Relaxed structures: amorphous Fe70B16Ti8Cr6

A learned potential made each cell by melting and quenching, and DFT then relaxed it at 0 K.

A cell of the glass, with its volume free (16 B, 6 Cr, 70 Fe and 8 Ti atoms), relaxed in r2SCAN:
100
Lattice="10.4077 0 0 0 10.4077 0 0 0 10.4077" pbc="T T T"
B 4.132 6.108 0.183
B 1.87 2.88 0.327
Fe 4.004 8.229 0.35
Fe 10.404 8.67 0.281
Fe 2.028 6.826 0.484
Fe 9.44 6.283 0.659
Fe 9.38 0.368 0.757
Fe 1.359 0.806 0.825
Fe 6.31 6.529 0.864
Fe 6.057 8.971 0.892
Fe 2.936 4.591 0.969
B 9.789 4.178 1.168
Fe 7.585 4.546 1.248
Fe 6.994 0.725 1.323
Fe 4.159 0.233 1.441
B 6.688 2.803 1.677
B 0.431 7.515 1.844
Ti 8.319 8.516 1.786
Fe 2.201 8.942 1.816
Cr 8.814 2.454 1.982
Fe 3.417 2.488 2.083
Fe 0.855 5.448 2.107
Fe 0.949 3.051 2.164
Fe 5.287 4.286 2.44
B 10.389 1.054 2.529
Ti 4.312 6.729 2.527
B 6.303 9.893 2.83
B 6.244 8.146 2.878
Fe 0.084 9.383 2.921
Fe 5.661 1.669 3.027
Fe 2.001 0.648 3.117
Fe 9.172 4.699 3.066
Fe 7.117 6.219 3.075
Fe 1.756 7.147 3.439
Fe 4.349 9.174 3.423
Ti 8.337 0.472 3.519
Fe 2.927 4.771 3.563
Fe 9.747 7.08 3.606
Fe 7.277 3.45 3.894
Fe 9.888 2.484 4.013
B 4.291 3.168 4.014
Fe 2.06 2.648 4.358
Fe 7.986 8.538 4.41
Fe 3.916 1.097 4.502
Fe 0.589 4.704 4.608
Fe 2.201 9.253 4.603
Fe 5.5 5.075 4.897
Fe 5.844 7.559 4.854
Fe 0.271 0.509 5.019
Fe 3.478 7.154 5.023
B 10.277 8.762 4.956
Fe 6.203 10.362 4.997
B 9.065 3.89 5.122
Fe 8.34 5.866 5.082
B 2.111 5.793 5.275
Fe 5.648 2.581 5.698
Fe 0.5 6.87 5.843
Cr 8.227 1.916 5.974
Ti 3.236 4.008 6.168
Fe 4.272 9.24 6.189
Fe 0.509 2.745 6.275
Fe 8.75 10.057 6.318
B 4.564 0.865 6.427
Fe 2.447 1.165 6.373
B 9.711 4.898 6.373
Fe 7.553 4.196 6.551
Cr 9.086 7.832 6.761
Ti 1.418 9.071 6.833
B 2.456 6.562 6.887
Fe 4.649 6.744 6.907
Fe 6.746 8.689 6.908
Fe 7.028 6.393 7.079
Fe 1.129 4.95 7.26
Fe 6.309 0.507 7.39
Fe 5.378 4.547 7.515
Fe 4.382 2.379 7.918
Cr 9.51 3.341 8.107
Fe 3.654 0.081 8.224
Fe 6.807 2.659 8.158
Fe 8.755 1.112 8.335
Fe 9.273 5.703 8.256
Cr 0.891 0.961 8.437
Cr 3.326 7.896 8.479
Fe 2.075 3.128 8.559
Fe 9.779 9.378 8.584
Fe 3.132 5.378 8.727
Ti 0.765 7.085 8.685
Fe 5.491 9.002 8.874
Fe 5.467 6.529 9.093
Fe 7.286 4.909 9.197
Ti 7.934 7.59 9.382
Fe 7.617 10.037 9.621
Fe 1.976 9.464 9.726
Fe 5.61 1.013 9.792
Fe 3.313 1.648 10.045
B 9.084 4.34 10.014
Fe 0.8 4.71 9.971
Fe 7.823 2.503 10.231
Ti 5.199 3.857 10.237
Fe 10.268 2.483 10.266

A cell of the glass, with its volume free (16 B, 6 Cr, 70 Fe and 8 Ti atoms), relaxed in r2SCAN:
100
Lattice="10.4138 0 0 0 10.4138 0 0 0 10.4138" pbc="T T T"
Fe 0.848 4 0.127
Fe 10.207 8.089 0.183
Fe 2.863 1.03 0.381
Cr 7.09 1.985 0.511
B 1.189 2.1 0.714
Cr 3.206 3.624 0.681
Fe 4.219 5.892 0.716
Fe 1.679 6.397 0.712
Fe 9.672 5.49 0.765
B 3.097 7.853 0.937
Fe 0.611 0.102 1.149
Fe 5.812 3.954 1.07
Fe 8.041 7.299 1.12
Fe 5.81 0.041 1.152
B 7.591 5.249 1.253
B 7.381 9.105 1.513
Ti 5.287 8.017 1.896
Fe 3.245 9.752 1.881
Fe 8.416 0.677 2.072
Fe 4.342 1.707 2.059
B 10.167 7.01 2.064
Fe 10.164 2.597 2.181
Fe 8.077 3.568 2.339
Fe 1.412 8.25 2.5
Fe 6.102 5.809 2.572
Fe 9.302 8.895 2.619
Fe 2.149 2.566 2.672
Fe 3.159 6.379 2.732
Ti 0.942 4.986 2.836
B 6.813 9.913 2.846
Fe 4.253 4.094 3.022
Fe 8.519 5.903 3.011
Cr 6.41 1.784 3.16
Fe 0.136 0.387 3.528
Fe 7.191 7.979 3.641
Fe 4.981 10.198 3.719
Fe 2.543 0.507 3.835
Fe 3.472 8.457 4.109
Fe 8.671 2.053 4.157
Fe 10.163 6.905 4.292
Ti 6.653 4.095 4.41
Fe 0.658 2.646 4.643
Fe 4.467 2.049 4.737
Fe 7.431 10.321 4.68
Fe 2.709 4.202 4.843
Fe 9.183 4.419 4.796
Ti 4.713 6.212 4.788
Fe 2.034 6.63 4.897
B 0.689 5.059 5.139
Fe 1.013 8.971 5.052
Fe 7.474 6.331 5.319
B 1.344 0.61 5.526
Fe 8.8 8.411 5.629
Fe 5.923 8.497 5.614
B 5.6 0.266 5.67
Cr 9.627 0.333 5.777
Fe 6.871 2.102 5.949
Fe 3.494 10.122 6.02
Fe 2.639 2.022 6.29
Fe 4.813 3.966 6.261
Fe 3.577 7.716 6.436
Fe 9.132 2.792 6.549
B 0.619 1.736 6.725
Fe 9.862 6.14 6.671
Fe 0.964 3.873 6.758
Fe 5.008 1.418 7.241
Fe 2.853 5.451 7.158
Fe 1.348 7.803 7.192
Fe 5.438 6.371 7.259
Ti 7.387 10.161 7.254
Ti 7.428 4.725 7.507
Fe 7.433 7.554 7.539
Fe 1.247 10.251 7.558
Fe 5.04 9.102 7.745
B 5.728 3.12 7.947
B 2.9 9.034 7.925
Fe 9.556 0.96 8.113
Fe 9.716 8.643 8.077
Fe 3.335 3.199 8.201
Fe 7.55 2.106 8.508
Cr 3.31 0.618 8.568
Fe 9.798 3.953 8.573
B 1.556 4.203 8.621
Fe 1.255 2.078 8.84
Fe 0.796 6.161 8.896
Cr 4.762 4.792 8.964
Fe 8.802 6.465 9.129
Ti 3.603 7.175 9.056
Fe 6.001 0.322 9.229
B 6.424 3.681 9.425
B 0.223 10.201 9.427
B 2.641 5.153 9.584
Fe 6.464 8.314 9.732
Fe 4.893 2.259 9.865
Fe 1.839 8.94 9.852
Fe 6.556 5.966 10.005
Fe 4.215 9.334 10.138
Ti 8.42 9.933 10.098
Fe 8.242 3.96 10.217
Fe 9.611 1.856 10.348

A cell of the glass, with its volume free (16 B, 6 Cr, 70 Fe and 8 Ti atoms), relaxed in r2SCAN:
100
Lattice="10.3994 0 0 0 10.3994 0 0 0 10.3994" pbc="T T T"
Fe 9.575 6.761 0.11
Fe 7.92 8.797 0.063
Fe 2.176 9.936 0.121
B 0.457 5.016 0.314
Fe 8.192 2.806 0.54
Fe 7.419 5.795 0.623
B 10.243 3.376 0.702
Fe 0.422 1.311 0.769
B 3.247 3.785 0.941
Fe 4.994 5.138 0.907
Fe 4.464 9.905 1.037
Fe 2.792 1.786 1.054
Fe 5.298 2.363 1.073
Fe 0.174 8.921 1.26
Fe 8.718 0.191 1.593
Ti 3.301 7.513 1.616
Fe 1.023 6.468 1.793
B 3.125 5.212 1.936
Ti 9.256 4.883 2.04
Ti 6.241 7.829 2.027
Fe 1.405 3.931 2.09
B 7.445 1.845 2.178
Fe 6.418 0.022 2.297
Fe 6.685 3.961 2.276
Fe 8.839 7.634 2.407
Fe 2.174 9.972 2.443
Fe 9.543 2.39 2.518
Cr 4.085 1 2.892
Fe 3.949 3.474 2.987
B 0.359 7.997 3.019
Fe 4.846 5.747 3.33
Fe 1.639 1.904 3.417
Fe 7.366 5.904 3.415
Fe 4.259 8.842 3.393
Fe 6.057 2.182 3.674
Fe 2.395 5.663 3.738
Ti 10.365 10.237 3.694
Fe 10.289 6.087 3.964
Fe 8.069 1.041 4.114
Fe 7.68 9.042 4.127
Fe 1.918 8.075 4.204
B 9.934 2.005 4.431
B 3.719 7.065 4.434
Fe 8.23 3.601 4.526
Fe 0.283 3.87 4.619
B 8.42 7.05 4.666
Ti 5.608 10.307 4.746
Fe 2.828 0.069 4.797
Fe 5.762 7.568 4.867
Fe 5.681 4.104 5.046
Fe 10.095 8.143 5.069
Fe 4.158 2.034 5.173
Ti 2.666 3.785 5.374
B 1.297 9.454 5.686
Fe 7.098 5.901 5.821
Cr 1.113 1.401 5.897
B 7.885 10.304 5.923
Fe 1.58 5.997 5.973
Fe 3.508 8.472 5.954
Fe 4.225 5.806 6.113
Fe 9.06 1.727 6.273
Fe 9.482 5.897 6.317
Fe 8.023 8.148 6.415
Ti 6.534 1.747 6.718
Fe 9.962 9.963 6.743
Fe 6.148 9.444 6.806
Fe 4.265 0.56 6.996
Fe 7.828 3.983 7.029
Fe 0.905 7.923 7.069
Fe 0.15 3.64 7.185
Fe 4.739 3.42 7.266
B 6.019 5.094 7.353
Fe 5.558 7.312 7.517
Fe 2.567 2.182 7.63
Fe 2.633 4.588 7.817
B 4.25 8.96 7.752
Fe 2.954 7.054 7.925
Ti 2.107 9.929 7.911
Fe 8.096 10.239 8.167
Fe 0.162 1.462 8.404
Cr 7.678 6.16 8.437
Cr 9.364 7.876 8.389
B 7.196 8.246 8.427
Cr 0.643 5.735 8.483
Fe 8.384 2.282 8.585
Fe 4.674 5.534 8.863
Cr 5.756 9.68 9.124
Fe 6.459 3.759 9.308
Fe 4.082 0.922 9.445
B 1.968 1.382 9.52
Fe 3.946 3.286 9.517
Fe 9.192 4.401 9.462
Fe 10.311 9.723 9.474
Fe 3.772 8.347 9.671
Fe 1.402 3.372 9.755
Fe 1.383 7.719 9.771
B 8.923 0.798 9.952
Fe 5.894 7.301 10.022
Fe 6.818 0.907 10.322
Fe 2.58 5.554 10.281

A cell of the glass, with its volume free (16 B, 6 Cr, 70 Fe and 8 Ti atoms), relaxed in r2SCAN:
100
Lattice="10.3797 0 0 0 10.3797 0 0 0 10.3797" pbc="T T T"
Fe 0.417 3.455 0.031
Fe 5.839 1.734 0.13
B 2.456 3.196 0.239
Fe 9.459 5.318 0.357
Fe 8.179 7.372 0.427
Fe 5.674 7.977 0.381
Ti 3.212 8.077 0.531
Ti 1.881 5.506 0.718
B 7.932 1.75 0.888
Fe 9.709 9.266 1.025
Fe 7.359 9.793 0.965
Fe 6.251 5.829 1.083
Fe 4.327 3.97 1.164
B 1.204 8.827 1.424
Ti 0.929 1.049 1.513
Fe 3.472 1.873 1.526
Fe 6.843 3.512 1.542
Fe 5.078 10.297 1.528
Fe 9.382 3.082 1.904
Fe 0.09 7.061 1.858
B 6.744 1.285 2.047
Fe 4.081 6.162 2.121
B 6.927 7.78 2.062
Fe 2.784 10.017 2.063
Fe 1.564 3.316 2.31
B 0.126 4.908 2.259
Fe 8.877 0.63 2.399
Ti 8.302 5.609 2.703
Fe 4.938 8.269 2.723
Fe 2.281 7.701 2.89
Fe 8.609 8.414 3.116
Fe 5.151 2.07 3.194
Fe 1.834 5.45 3.424
Fe 5.867 4.781 3.489
Fe 0.528 9.359 3.516
Fe 6.54 10.203 3.48
Fe 7.654 2.621 3.62
Fe 3.652 3.964 3.698
Fe 2.52 1.43 3.792
Fe 6.586 7.13 4.03
Cr 0.015 1.7 4.064
Fe 10.331 6.672 4.106
Fe 3.431 9.369 4.177
Fe 10.161 4.104 4.27
B 1.752 3.352 4.398
Fe 8.592 0.014 4.636
Fe 3.985 6.723 4.572
B 8.501 7.09 4.806
Fe 7.955 4.985 5.067
Cr 4.287 0.728 5.397
Fe 1.793 7.641 5.433
Fe 5.877 3.44 5.494
Fe 6.032 8.958 5.503
Fe 6.497 1.175 5.58
B 4.121 4.895 5.64
Fe 1.592 10.244 5.658
Fe 8.5 2.469 5.773
Fe 1.878 5.079 5.838
Fe 3.333 2.933 5.878
B 9.953 0.788 6.036
Fe 5.851 5.999 6.045
Fe 10.018 8.679 6.104
B 9.628 4.083 6.296
Fe 9.744 6.101 6.289
Ti 1.019 2.535 6.488
Fe 3.818 8.869 6.457
Fe 7.698 7.55 6.661
Cr 8.072 10.338 6.949
B 4.768 2.126 7.116
Fe 3.678 6.548 7.2
B 5.591 7.784 7.187
Fe 4.844 4.309 7.537
Ti 7.668 4.606 7.508
Fe 2.968 0.727 7.565
Fe 1.035 6.63 7.729
Fe 5.415 0.221 7.84
Fe 0.381 0.317 7.819
Fe 6.666 2.344 7.819
Fe 9.297 2.29 7.95
Fe 1.967 8.789 7.989
Fe 10.313 4.486 8.255
Ti 2.375 4.446 8.495
Fe 8.905 6.601 8.574
Fe 6.245 6.452 8.7
Fe 4.387 8.448 8.744
Fe 6.93 8.744 8.668
Ti 9.478 8.918 8.847
B 2.567 6.873 9.047
Fe 4.058 2.655 9.145
Fe 1.553 1.894 9.157
Cr 7.604 0.735 9.292
Fe 5.991 4.111 9.609
Fe 4.255 5.884 9.819
Cr 3.613 0.301 9.909
Fe 8.244 3.302 9.88
B 7.609 5.414 9.869
B 5.705 9.891 9.876
Fe 0.644 7.433 9.988
Fe 1.373 9.925 9.974
Cr 9.59 1.089 10.15
